Relaxed structures: P42/nmc Zn3P2(100) on F-43m InP(110)

1 cell of Zn3P2(100) on 4 of InP(110), with [010] along [1-10]; the film is strained by +4.1% and +4.1% in the plane and −2.4% along its normal. The learned potential PET-MAD placed the film on the substrate, for up to three pairs of terminations. DFT then relaxed up to 6 Å on each side of the interface, with the rest of the substrate held and the rest of the film rigid, and the same atoms of each slab alone.

The interface (44 In, 92 P and 72 Zn atoms), relaxed in r2SCAN+rVV10:
208
Lattice="8.3241 0 0 0 11.772 0 0 0 60.48" pbc="T T F"
P 2.079 4.235 7.849
P 6.241 4.235 7.849
P 2.079 10.121 7.849
P 6.241 10.121 7.849
In 4.16 5.468 8.51
In 8.322 5.468 8.51
In 4.16 11.354 8.51
In 8.322 11.354 8.51
In 2.084 2.93 10.07
In 6.246 2.93 10.07
In 2.084 8.816 10.07
In 6.246 8.816 10.07
P 0.002 1.466 10.17
P 4.164 1.466 10.17
P 0.002 7.352 10.17
P 4.164 7.352 10.17
P 2.082 4.383 12.203
P 6.244 4.383 12.203
P 2.082 10.269 12.203
P 6.244 10.269 12.203
In 0.002 5.865 12.263
In 4.164 5.865 12.263
In 0.002 11.752 12.263
In 4.164 11.752 12.263
P 0 1.472 14.31
P 4.162 1.472 14.31
In 2.081 2.943 14.31
In 6.243 2.943 14.31
P 0 7.358 14.31
P 4.162 7.358 14.31
In 2.081 8.829 14.31
In 6.243 8.829 14.31
In 0 0 16.391
In 4.162 0 16.391
P 2.081 4.415 16.391
P 6.243 4.415 16.391
In 0 5.886 16.391
In 4.162 5.886 16.391
P 2.081 10.3 16.391
P 6.243 10.3 16.391
P 0 1.472 18.472
P 4.162 1.472 18.472
In 2.081 2.943 18.472
In 6.243 2.943 18.472
P 0 7.358 18.472
P 4.162 7.358 18.472
In 2.081 8.829 18.472
In 6.243 8.829 18.472
In 0 0 20.553
In 4.162 0 20.553
P 2.081 4.415 20.553
P 6.243 4.415 20.553
In 0 5.886 20.553
In 4.162 5.886 20.553
P 2.081 10.3 20.553
P 6.243 10.3 20.553
P 0 1.472 22.634
P 4.162 1.472 22.634
In 2.081 2.943 22.634
In 6.243 2.943 22.634
P 0 7.358 22.634
P 4.162 7.358 22.634
In 2.081 8.829 22.634
In 6.243 8.829 22.634
P 2.086 4.415 24.702
P 6.247 4.407 24.715
In 0.003 5.883 24.714
In 4.17 5.884 24.715
P 2.078 10.293 24.724
P 6.236 10.299 24.712
In 4.155 11.764 24.702
In 8.32 11.758 24.697
P 4.136 1.462 26.784
P 8.303 1.457 26.773
In 2.052 2.934 26.773
In 6.218 2.934 26.799
P 0.003 7.367 26.783
P 4.176 7.356 26.792
In 2.099 8.821 26.81
In 6.253 8.835 26.798
P 2.072 4.434 28.81
In 0.031 11.682 28.782
In 4.191 11.671 28.783
P 6.243 4.38 28.878
In 4.185 5.884 28.878
In 8.307 5.896 28.864
P 2.104 10.189 28.985
P 6.265 10.209 28.951
Zn 6.253 8.551 30.649
Zn 1.496 3.28 30.672
Zn 2.129 8.489 30.676
Zn 5.763 3.201 30.789
P 0.311 1.24 31.026
P 4.497 1.212 31.036
P 4.194 7.341 30.987
P 8.317 7.398 30.951
Zn 2.289 0.033 31.441
Zn 6.518 0.141 31.588
P 2.238 4.136 32.76
P 6.361 4.237 32.79
Zn 4.227 5.762 32.783
Zn 7.912 6.009 32.786
Zn 3.628 2.306 32.985
Zn 0.082 2.775 33.033
Zn 4.431 8.928 32.982
Zn 0.29 8.999 32.952
P 2.385 10.077 32.999
P 6.526 10.052 33.003
Zn 2.151 11.77 34.643
Zn 6.454 11.751 34.67
Zn 5.968 3.152 34.79
Zn 1.827 5.272 34.762
P 0.172 7.134 34.832
P 4.263 7.101 34.812
P 4.376 1.229 34.916
P 0.151 1.276 34.888
Zn 6.325 8.367 35.112
Zn 2.265 8.389 35.167
Zn 0.41 2.619 36.808
Zn 3.913 2.604 36.808
P 2.172 4.241 36.807
P 6.333 4.187 36.808
Zn 4.612 5.831 36.807
Zn 8.052 5.834 36.809
P 6.331 10.088 36.807
P 2.168 10.159 36.81
Zn 0.069 11.287 36.814
Zn 4.267 11.282 36.812
Zn 6.329 8.399 38.503
Zn 2.164 8.459 38.496
P 0.054 1.24 38.741
P 4.282 1.23 38.74
Zn 6.312 2.908 38.744
Zn 2.178 5.459 38.776
P 0.12 7.13 38.778
P 4.211 7.13 38.774
Zn 2.16 11.743 39.017
Zn 6.334 11.682 39.027
Zn 0.438 2.537 40.711
Zn 3.876 2.52 40.711
P 6.328 4.123 40.712
P 2.168 4.175 40.707
Zn 4.584 5.755 40.708
Zn 8.075 5.755 40.712
Zn 0.102 8.848 40.707
Zn 4.227 8.851 40.706
P 2.165 10.047 40.707
P 6.328 9.976 40.707
Zn 2.162 11.734 42.405
Zn 6.334 11.676 42.393
Zn 2.18 5.457 42.64
P 0.124 7.132 42.644
P 4.211 7.131 42.641
P 0.054 1.235 42.679
P 4.282 1.227 42.678
Zn 6.313 2.901 42.678
Zn 6.332 8.393 42.915
Zn 2.167 8.461 42.922
Zn 0.41 2.619 44.609
Zn 3.913 2.604 44.61
P 2.172 4.241 44.609
P 6.333 4.187 44.61
Zn 4.612 5.831 44.608
Zn 8.052 5.834 44.611
P 6.331 10.088 44.609
P 2.168 10.159 44.612
Zn 0.069 11.287 44.615
Zn 4.267 11.282 44.614
Zn 6.329 8.399 46.305
Zn 2.164 8.459 46.298
P 0.054 1.24 46.542
P 4.282 1.23 46.542
Zn 6.312 2.908 46.546
Zn 2.178 5.459 46.578
P 0.12 7.13 46.58
P 4.211 7.13 46.576
Zn 2.16 11.743 46.819
Zn 6.334 11.682 46.829
Zn 0.09 8.902 48.443
Zn 4.247 8.908 48.441
P 2.169 10.019 48.448
Zn 0.492 2.488 48.508
Zn 3.802 2.463 48.507
P 6.331 4.108 48.538
P 2.162 4.184 48.526
Zn 4.607 5.746 48.48
Zn 8.069 5.735 48.481
P 6.332 10.011 48.481
Zn 2.169 11.482 50.312
P 0.127 7.138 50.445
P 4.209 7.139 50.445
Zn 6.337 11.5 50.356
P 0.079 1.159 50.459
P 4.271 1.158 50.457
Zn 6.334 2.763 50.461
Zn 2.191 5.377 50.519
Zn 6.335 8.321 50.921
Zn 2.165 8.289 51.064
Zn 0.7 2.85 51.849
Zn 3.645 2.844 51.848
Zn 4.874 5.412 51.786
Zn 7.794 5.405 51.776
Zn 0.078 10.981 52.111
Zn 4.262 10.984 52.104
P 2.171 10.133 52.433
P 6.331 10.079 52.429
P 6.333 3.878 52.603
P 2.177 4.382 52.671

The strained slab of P42/nmc Zn3P2(100) alone (48 P and 72 Zn atoms), relaxed in r2SCAN+rVV10:
120
Lattice="8.3241 0 0 0 11.772 0 0 0 35.84" pbc="T T F"
P 4.438 1.17 6.995
P 8.231 1.173 6.996
P 0.263 7.236 7.106
P 4.089 7.239 7.102
Zn 6.333 2.653 7.206
Zn 2.172 0.461 7.397
Zn 2.179 5.742 7.387
Zn 6.339 7.895 7.372
Zn 2.175 8.575 7.392
Zn 6.335 11.723 7.685
Zn 0.431 2.373 8.931
Zn 3.911 2.372 8.927
P 2.172 4.05 8.935
P 6.335 4.303 8.862
P 2.174 10.294 9.033
Zn 4.539 5.81 9.062
Zn 8.145 5.796 9.067
P 6.337 9.855 9.082
Zn 0.197 8.918 9.159
Zn 4.152 8.923 9.158
Zn 2.17 0.169 10.778
Zn 6.335 11.665 10.79
Zn 6.325 3.112 10.881
Zn 2.194 5.324 10.9
P 0.015 1.272 11.033
P 4.329 1.27 11.03
P 0.156 7.124 11.012
P 4.188 7.129 11.012
Zn 6.34 8.372 11.238
Zn 2.17 8.412 11.348
Zn 0.413 2.622 12.941
Zn 3.916 2.607 12.942
P 2.175 4.244 12.941
P 6.336 4.189 12.942
Zn 4.615 5.834 12.941
Zn 8.055 5.837 12.943
P 6.334 10.09 12.941
P 2.171 10.162 12.944
Zn 0.071 11.29 12.948
Zn 4.27 11.285 12.946
Zn 6.332 8.402 14.637
Zn 2.167 8.462 14.63
P 0.057 1.242 14.875
P 4.285 1.232 14.874
Zn 6.314 2.911 14.878
Zn 2.18 5.462 14.91
P 0.122 7.133 14.912
P 4.214 7.132 14.908
Zn 2.163 11.746 15.151
Zn 6.336 11.684 15.161
Zn 0.441 2.54 16.845
Zn 3.878 2.523 16.845
P 6.331 4.126 16.846
P 2.171 4.177 16.841
Zn 4.587 5.758 16.842
Zn 8.078 5.758 16.846
Zn 0.105 8.851 16.841
Zn 4.23 8.854 16.84
P 2.168 10.05 16.841
P 6.33 9.978 16.84
Zn 2.164 11.737 18.539
Zn 6.336 11.679 18.527
P 0.057 1.238 18.814
P 4.285 1.23 18.812
Zn 6.316 2.904 18.812
Zn 2.182 5.459 18.774
P 0.127 7.134 18.778
P 4.214 7.133 18.775
Zn 6.334 8.396 19.049
Zn 2.169 8.464 19.056
Zn 0.413 2.622 20.743
Zn 3.916 2.607 20.744
P 2.175 4.244 20.743
P 6.336 4.189 20.744
Zn 4.615 5.834 20.742
Zn 8.055 5.837 20.745
P 6.334 10.09 20.743
P 2.171 10.162 20.746
Zn 0.071 11.29 20.75
Zn 4.27 11.285 20.748
Zn 6.332 8.402 22.439
Zn 2.167 8.462 22.432
P 0.057 1.242 22.677
P 4.285 1.232 22.676
Zn 6.314 2.911 22.68
Zn 2.18 5.462 22.712
P 0.122 7.133 22.714
P 4.214 7.132 22.71
Zn 2.163 11.746 22.953
Zn 6.336 11.684 22.963
Zn 0.494 2.491 24.642
Zn 3.805 2.466 24.641
Zn 4.609 5.749 24.614
Zn 8.072 5.738 24.615
Zn 0.092 8.905 24.577
Zn 4.25 8.91 24.575
P 2.171 10.022 24.582
P 6.334 10.013 24.615
P 6.334 4.111 24.672
P 2.165 4.187 24.66
Zn 2.172 11.485 26.446
Zn 6.339 11.503 26.49
P 0.082 1.161 26.593
P 4.274 1.161 26.591
Zn 6.336 2.766 26.595
P 0.13 7.141 26.579
P 4.212 7.142 26.579
Zn 2.194 5.38 26.653
Zn 6.337 8.323 27.055
Zn 2.168 8.291 27.198
Zn 4.877 5.415 27.92
Zn 7.796 5.408 27.91
Zn 3.648 2.847 27.982
Zn 0.702 2.853 27.983
Zn 0.081 10.984 28.245
Zn 4.265 10.987 28.238
P 2.173 10.136 28.567
P 6.333 10.082 28.563
P 6.336 3.881 28.737
P 2.179 4.385 28.805

The interface (44 In, 92 P and 72 Zn atoms), relaxed in r2SCAN+rVV10:
208
Lattice="8.3241 0 0 0 11.772 0 0 0 57.6" pbc="T T F"
P 2.079 4.235 6.538
P 6.241 4.235 6.538
P 2.079 10.121 6.538
P 6.241 10.121 6.538
In 4.16 5.468 7.199
In 8.322 5.468 7.199
In 4.16 11.354 7.199
In 8.322 11.354 7.199
In 2.084 2.93 8.758
In 6.246 2.93 8.758
In 2.084 8.816 8.758
In 6.246 8.816 8.758
P 0.002 1.466 8.858
P 4.164 1.466 8.858
P 0.002 7.352 8.858
P 4.164 7.352 8.858
P 2.082 4.383 10.892
P 6.244 4.383 10.892
P 2.082 10.269 10.892
P 6.244 10.269 10.892
In 0.002 5.865 10.952
In 4.164 5.865 10.952
In 0.002 11.752 10.952
In 4.164 11.752 10.952
P 0 1.472 12.998
P 4.162 1.472 12.998
In 2.081 2.943 12.998
In 6.243 2.943 12.998
P 0 7.358 12.998
P 4.162 7.358 12.998
In 2.081 8.829 12.998
In 6.243 8.829 12.998
In 0 0 15.079
In 4.162 0 15.079
P 2.081 4.415 15.079
P 6.243 4.415 15.079
In 0 5.886 15.079
In 4.162 5.886 15.079
P 2.081 10.3 15.079
P 6.243 10.3 15.079
P 0 1.472 17.16
P 4.162 1.472 17.16
In 2.081 2.943 17.16
In 6.243 2.943 17.16
P 0 7.358 17.16
P 4.162 7.358 17.16
In 2.081 8.829 17.16
In 6.243 8.829 17.16
In 0 0 19.241
In 4.162 0 19.241
P 2.081 4.415 19.241
P 6.243 4.415 19.241
In 0 5.886 19.241
In 4.162 5.886 19.241
P 2.081 10.3 19.241
P 6.243 10.3 19.241
P 0 1.472 21.322
P 4.162 1.472 21.322
In 2.081 2.943 21.322
In 6.243 2.943 21.322
P 0 7.358 21.322
P 4.162 7.358 21.322
In 2.081 8.829 21.322
In 6.243 8.829 21.322
P 2.079 4.407 23.408
P 6.236 4.415 23.408
In 0 5.883 23.408
In 4.153 5.886 23.4
P 2.082 10.286 23.42
P 6.242 10.286 23.408
In -0.001 11.744 23.357
In 4.162 11.758 23.388
P -0.001 1.502 25.376
P 4.16 1.443 25.467
In 6.22 2.948 25.501
In 2.103 2.951 25.51
P 8.317 7.324 25.513
P 4.151 7.364 25.478
In 2.058 8.814 25.51
In 6.243 8.811 25.492
In 8.266 11.69 27.313
In 4.176 5.865 27.536
In 4.15 11.706 27.515
P 2.111 4.362 27.616
P 6.246 4.37 27.6
In 0.017 5.827 27.601
P 6.223 10.199 27.644
P 2.05 10.234 27.692
Zn 2.1 8.461 29.335
P 0.045 1.507 29.446
Zn 6.265 8.538 29.361
Zn 2.332 3.037 29.524
Zn 5.909 3.144 29.535
P 4.216 1.454 29.585
P 4.188 7.373 29.631
P 0.011 7.387 29.652
Zn 1.486 11.56 29.99
Zn 6.461 0.244 30.111
Zn 4.168 5.606 31.186
Zn 0.028 5.668 31.244
Zn 0.015 2.752 31.545
P 2.072 4.338 31.547
Zn 3.903 0.217 31.551
P 6.299 4.358 31.556
P 2.161 10.163 31.65
P 6.252 10.226 31.555
Zn 4.244 8.907 31.739
Zn 8.293 8.945 31.737
P 4.179 1.398 33.504
P 8.308 1.428 33.46
Zn 2.453 3.028 33.505
Zn 5.892 3.031 33.496
Zn 2.083 6.143 33.464
Zn 6.279 6.144 33.478
P 4.184 7.25 33.475
P 0.02 7.311 33.491
Zn 1.612 11.505 33.527
Zn 6.56 11.567 33.492
Zn 4.171 8.926 35.177
Zn 8.323 8.984 35.189
Zn 0.017 2.707 35.424
P 2.048 4.381 35.425
P 6.285 4.382 35.428
Zn 4.15 0.151 35.462
P 2.119 10.249 35.462
P 6.216 10.257 35.463
Zn 4.169 5.643 35.699
Zn 0.004 5.712 35.706
P 4.17 1.437 37.394
P 0.009 1.491 37.393
Zn 2.449 3.082 37.392
Zn 5.889 3.084 37.395
P 4.168 7.338 37.393
P 0.005 7.41 37.396
Zn 2.104 8.532 37.398
Zn 6.23 8.537 37.399
Zn 1.75 11.627 37.394
Zn 6.571 11.642 37.393
Zn 4.167 5.65 39.089
Zn 0.001 5.709 39.082
Zn 4.149 0.158 39.33
P 2.119 10.252 39.326
P 6.215 10.262 39.326
Zn 0.015 2.709 39.362
P 2.048 4.38 39.36
P 6.281 4.38 39.364
Zn 4.171 8.932 39.613
Zn 8.322 8.994 39.603
P 0.005 1.425 41.293
P 4.166 1.374 41.298
Zn 2.421 3.006 41.294
Zn 5.912 3.005 41.297
Zn 2.064 6.101 41.292
Zn 6.263 6.099 41.293
P 4.165 7.226 41.292
P 0.002 7.297 41.293
Zn 1.713 11.542 41.296
Zn 6.6 11.56 41.297
Zn 4.171 8.926 42.978
Zn 8.323 8.984 42.991
Zn 0.017 2.707 43.226
P 2.048 4.381 43.227
P 6.285 4.382 43.23
Zn 4.15 0.151 43.263
P 2.119 10.249 43.264
P 6.216 10.257 43.265
Zn 4.169 5.643 43.501
Zn 0.004 5.712 43.508
P 4.17 1.437 45.196
P 0.009 1.491 45.195
Zn 2.449 3.082 45.194
Zn 5.889 3.084 45.197
P 4.168 7.338 45.194
P 0.005 7.41 45.198
Zn 2.104 8.532 45.2
Zn 6.23 8.537 45.201
Zn 1.75 11.627 45.196
Zn 6.571 11.642 45.195
Zn 0.005 5.668 46.8
Zn 4.179 5.607 46.892
P 2.011 4.358 47.132
P 6.326 4.354 47.135
P 2.177 10.3 47.101
P 6.162 10.302 47.097
Zn 0.037 2.594 47.232
Zn 4.149 0.339 47.256
Zn 4.17 8.899 47.326
Zn 0.003 9.208 47.349
Zn 1.983 6.165 48.914
Zn 6.364 6.161 48.912
Zn 2.394 3.038 49.066
Zn 5.964 3.021 49.062
P 4.174 7.091 49.053
P 0.011 7.563 49.105
P 0.004 1.281 49.181
Zn 1.741 11.398 49.193
Zn 6.586 11.402 49.189
P 4.169 1.531 49.279
Zn 4.172 8.945 50.46
Zn 0.016 2.995 50.711
Zn 4.176 5.163 50.725
Zn 0.01 5.828 50.704
Zn 0.003 9.489 50.749
Zn 4.163 11.657 50.94
P 1.921 4.5 50.983
P 6.427 4.493 50.982
P 2.278 10.176 51.103
P 6.061 10.18 51.105

The strained slab of P42/nmc Zn3P2(100) alone (48 P and 72 Zn atoms), relaxed in r2SCAN+rVV10:
120
Lattice="8.3241 0 0 0 11.772 0 0 0 35.84" pbc="T T F"
P 8.245 1.608 7.015
P 4.098 1.153 7.091
P 4.086 7.362 7.219
P 8.259 7.357 7.242
Zn 2.011 8.246 7.593
Zn 6.174 8.209 7.597
Zn 1.823 0.318 7.675
Zn 6 2.446 7.706
Zn 7.146 11.647 7.935
Zn 3.087 2.901 8.065
Zn 8.168 5.474 8.572
Zn 4.186 5.603 8.712
Zn 4.268 0.047 9.225
Zn 0.223 2.564 9.162
P 6.162 4.305 9.16
P 2.045 10.273 9.151
P 1.968 4.437 9.28
Zn 4.065 8.783 9.302
P 6.219 10.141 9.304
Zn 8.317 8.701 9.354
P 0.007 1.428 11.17
P 4.174 1.368 11.166
Zn 2.444 2.993 11.24
Zn 5.901 3.016 11.19
Zn 2.1 6.156 11.21
Zn 6.258 6.177 11.242
P 4.173 7.289 11.195
Zn 1.646 11.463 11.173
Zn 6.681 11.501 11.215
P 0.022 7.283 11.253
Zn 4.168 8.927 12.87
Zn 8.32 8.985 12.883
Zn 0.014 2.708 13.118
P 2.046 4.382 13.119
P 6.283 4.383 13.122
Zn 4.148 0.152 13.156
P 2.117 10.25 13.156
P 6.213 10.258 13.157
Zn 4.166 5.644 13.393
Zn 0.001 5.713 13.4
P 4.168 1.438 15.088
P 0.007 1.492 15.087
Zn 2.447 3.082 15.086
Zn 5.887 3.085 15.089
P 4.166 7.339 15.086
P 0.003 7.411 15.09
Zn 2.102 8.533 15.092
Zn 6.227 8.538 15.093
Zn 1.748 11.628 15.088
Zn 6.569 11.642 15.087
Zn 4.164 5.651 16.783
Zn 8.323 5.71 16.776
Zn 4.146 0.159 17.024
P 2.117 10.253 17.02
P 6.213 10.263 17.02
Zn 0.012 2.71 17.056
P 2.046 4.381 17.053
P 6.279 4.381 17.058
Zn 4.168 8.933 17.307
Zn 8.319 8.995 17.296
P 0.003 1.426 18.987
P 4.163 1.375 18.992
Zn 2.419 3.006 18.988
Zn 5.91 3.006 18.991
Zn 2.062 6.102 18.985
Zn 6.261 6.099 18.987
P 4.162 7.227 18.986
P 0 7.298 18.987
Zn 1.71 11.543 18.99
Zn 6.597 11.561 18.991
Zn 4.168 8.927 20.672
Zn 8.32 8.985 20.685
Zn 0.014 2.708 20.92
P 2.046 4.382 20.92
P 6.283 4.383 20.924
Zn 4.148 0.152 20.957
P 2.117 10.25 20.958
P 6.213 10.258 20.959
Zn 4.166 5.644 21.195
Zn 0.001 5.713 21.202
P 4.168 1.438 22.89
P 0.007 1.492 22.889
Zn 2.447 3.082 22.888
Zn 5.887 3.085 22.89
P 4.166 7.339 22.888
P 0.003 7.411 22.892
Zn 2.102 8.533 22.894
Zn 6.227 8.538 22.895
Zn 1.748 11.628 22.889
Zn 6.569 11.642 22.889
Zn 0.003 5.669 24.494
Zn 4.177 5.608 24.586
P 2.008 4.359 24.826
P 6.324 4.355 24.828
P 2.175 10.301 24.795
P 6.16 10.303 24.791
Zn 0.035 2.595 24.925
Zn 4.146 0.34 24.95
Zn 4.168 8.9 25.02
Zn 0.001 9.209 25.042
Zn 1.98 6.166 26.608
Zn 6.362 6.162 26.606
P 4.172 7.092 26.747
Zn 2.391 3.039 26.76
Zn 5.961 3.022 26.756
P 0.009 7.564 26.799
P 0.002 1.282 26.874
Zn 1.738 11.399 26.887
Zn 6.584 11.403 26.883
P 4.167 1.532 26.973
Zn 4.169 8.945 28.153
Zn 0.014 2.996 28.405
Zn 4.173 5.164 28.419
Zn 0.008 5.829 28.398
Zn 0.001 9.49 28.443
Zn 4.161 11.658 28.634
P 1.919 4.501 28.677
P 6.425 4.494 28.676
P 2.276 10.177 28.797
P 6.059 10.181 28.799

The interface (44 In, 92 P and 72 Zn atoms), relaxed in r2SCAN+rVV10:
208
Lattice="8.3241 0 0 0 11.772 0 0 0 60.48" pbc="T T F"
P 2.079 4.235 7
P 6.241 4.235 7
P 2.079 10.121 7
P 6.241 10.121 7
In 4.16 5.468 7.661
In 8.322 5.468 7.661
In 4.16 11.354 7.661
In 8.322 11.354 7.661
In 2.084 2.93 9.22
In 6.246 2.93 9.22
In 2.084 8.816 9.22
In 6.246 8.816 9.22
P 0.002 1.466 9.32
P 4.164 1.466 9.32
P 0.002 7.352 9.32
P 4.164 7.352 9.32
P 2.082 4.383 11.354
P 6.244 4.383 11.354
In 0.002 5.865 11.414
In 4.164 5.865 11.414
P 2.082 10.269 11.354
P 6.244 10.269 11.354
In 0.002 11.752 11.414
In 4.164 11.752 11.414
P 0 1.472 13.46
P 4.162 1.472 13.46
In 2.081 2.943 13.46
In 6.243 2.943 13.46
P 0 7.358 13.46
P 4.162 7.358 13.46
In 2.081 8.829 13.46
In 6.243 8.829 13.46
In 0 0 15.541
In 4.162 0 15.541
P 2.081 4.415 15.541
P 6.243 4.415 15.541
In 0 5.886 15.541
In 4.162 5.886 15.541
P 2.081 10.3 15.541
P 6.243 10.3 15.541
P 0 1.472 17.622
P 4.162 1.472 17.622
In 2.081 2.943 17.622
In 6.243 2.943 17.622
P 0 7.358 17.622
P 4.162 7.358 17.622
In 2.081 8.829 17.622
In 6.243 8.829 17.622
In 0 0 19.703
In 4.162 0 19.703
P 2.081 4.415 19.703
P 6.243 4.415 19.703
In 0 5.886 19.703
In 4.162 5.886 19.703
P 2.081 10.3 19.703
P 6.243 10.3 19.703
P 0 1.472 21.784
P 4.162 1.472 21.784
In 2.081 2.943 21.784
In 6.243 2.943 21.784
P 0 7.358 21.784
P 4.162 7.358 21.784
In 2.081 8.829 21.784
In 6.243 8.829 21.784
In 4.177 11.766 23.839
In 8.315 11.765 23.84
P 2.083 4.392 23.872
P 6.245 4.391 23.885
In 0.003 5.87 23.856
In 4.163 5.87 23.856
P 2.084 10.31 23.871
P 6.246 10.276 23.896
P 0.011 1.506 25.921
P 4.162 1.506 25.92
P 0.018 7.322 25.943
P 4.152 7.321 25.945
In 2.085 8.778 25.916
In 6.247 8.743 25.96
In 2.087 3.044 26.058
In 6.249 3.004 26.051
In 4.174 11.443 27.597
In 8.322 11.444 27.598
In 0.11 5.728 27.964
In 4.067 5.727 27.967
P 2.086 10.158 28.142
P 6.25 4.34 28.18
P 6.248 10.153 28.172
P 2.087 4.188 28.267
P 4.208 7.355 30.02
P 8.298 7.357 30.019
Zn 2.092 8.66 30.044
Zn 6.252 8.706 30.124
Zn 6.257 5.815 30.183
P 2.095 4.212 31.802
Zn 0.615 6.195 31.92
Zn 3.58 6.192 31.924
P 6.259 4.325 31.955
P 2.092 10.099 32.001
P 6.254 10.167 32.057
Zn 4.277 3.185 32.322
Zn 8.239 3.182 32.319
Zn 0.037 11.066 32.419
Zn 4.147 11.069 32.417
Zn 6.255 8.437 33.622
Zn 2.1 8.498 33.713
P 0.042 1.375 33.872
P 4.151 1.377 33.873
Zn 2.093 3.223 33.925
Zn 6.273 5.544 33.935
P 4.195 7.212 34.003
P 8.321 7.216 34.001
Zn 6.256 0.113 34.201
Zn 2.097 0.152 34.312
Zn 4.531 2.683 35.924
Zn 7.969 2.666 35.923
P 2.097 4.269 35.925
P 6.261 4.32 35.92
Zn 0.353 5.901 35.92
Zn 3.844 5.9 35.924
Zn 4.195 8.994 35.919
Zn 8.32 8.997 35.918
P 2.096 10.121 35.919
P 6.258 10.193 35.919
Zn 2.103 0.05 37.605
Zn 6.254 0.108 37.617
P 0.051 1.373 37.891
P 4.147 1.381 37.892
Zn 2.082 3.047 37.89
Zn 6.272 5.602 37.853
P 4.217 7.277 37.857
P 8.304 7.276 37.853
Zn 2.1 8.539 38.127
Zn 6.26 8.607 38.134
Zn 4.503 2.765 39.822
Zn 8.006 2.75 39.822
P 2.102 4.332 39.822
P 6.265 4.387 39.821
Zn 0.381 5.977 39.821
Zn 3.821 5.98 39.823
P 2.1 10.233 39.821
P 6.261 10.305 39.825
Zn 0.036 11.428 39.826
Zn 4.162 11.432 39.828
Zn 2.098 8.545 41.517
Zn 6.257 8.605 41.51
P 0.051 1.375 41.754
P 4.147 1.385 41.755
Zn 2.08 3.054 41.758
Zn 6.271 5.605 41.79
P 4.213 7.276 41.792
P 8.304 7.275 41.788
Zn 2.103 0.055 42.041
Zn 6.253 0.117 42.031
Zn 4.531 2.683 43.725
Zn 7.969 2.666 43.725
P 2.097 4.269 43.726
P 6.261 4.32 43.721
Zn 0.353 5.901 43.722
Zn 3.844 5.9 43.726
Zn 4.195 8.994 43.721
Zn 8.32 8.997 43.72
P 2.096 10.121 43.721
P 6.258 10.193 43.721
Zn 2.103 0.05 45.407
Zn 6.254 0.108 45.419
P 0.051 1.373 45.692
P 4.147 1.381 45.694
Zn 2.082 3.047 45.692
Zn 6.272 5.602 45.654
P 4.217 7.277 45.658
P 8.304 7.276 45.655
Zn 2.1 8.539 45.929
Zn 6.26 8.607 45.936
Zn 4.503 2.765 47.623
Zn 8.006 2.75 47.624
P 2.102 4.332 47.624
P 6.265 4.387 47.623
Zn 0.381 5.977 47.623
Zn 3.821 5.98 47.625
P 2.1 10.233 47.623
P 6.261 10.305 47.626
Zn 0.036 11.428 47.628
Zn 4.162 11.432 47.63
Zn 6.265 8.443 49.116
Zn 2.109 8.52 49.318
P 0.067 1.434 49.508
P 4.134 1.436 49.505
Zn 6.288 5.444 49.615
Zn 2.09 3.142 49.676
P 4.237 7.271 49.679
P 8.294 7.274 49.678
Zn 2.1 0.108 49.777
Zn 6.259 0.179 49.848
Zn 4.283 9.341 51.114
Zn 8.247 9.344 51.116
Zn 4.11 5.447 51.217
Zn 0.105 5.453 51.225
P 2.103 10.113 51.371
Zn 4.712 2.439 51.593
Zn 7.809 2.44 51.592
P 6.265 10.396 51.646
P 2.107 4.393 51.706
P 6.269 4.393 51.728
Zn 2.103 0.103 52.849
Zn 6.258 0.497 53.203
Zn 2.096 2.726 53.323
P 0.174 1.313 53.501
P 4.029 1.317 53.508
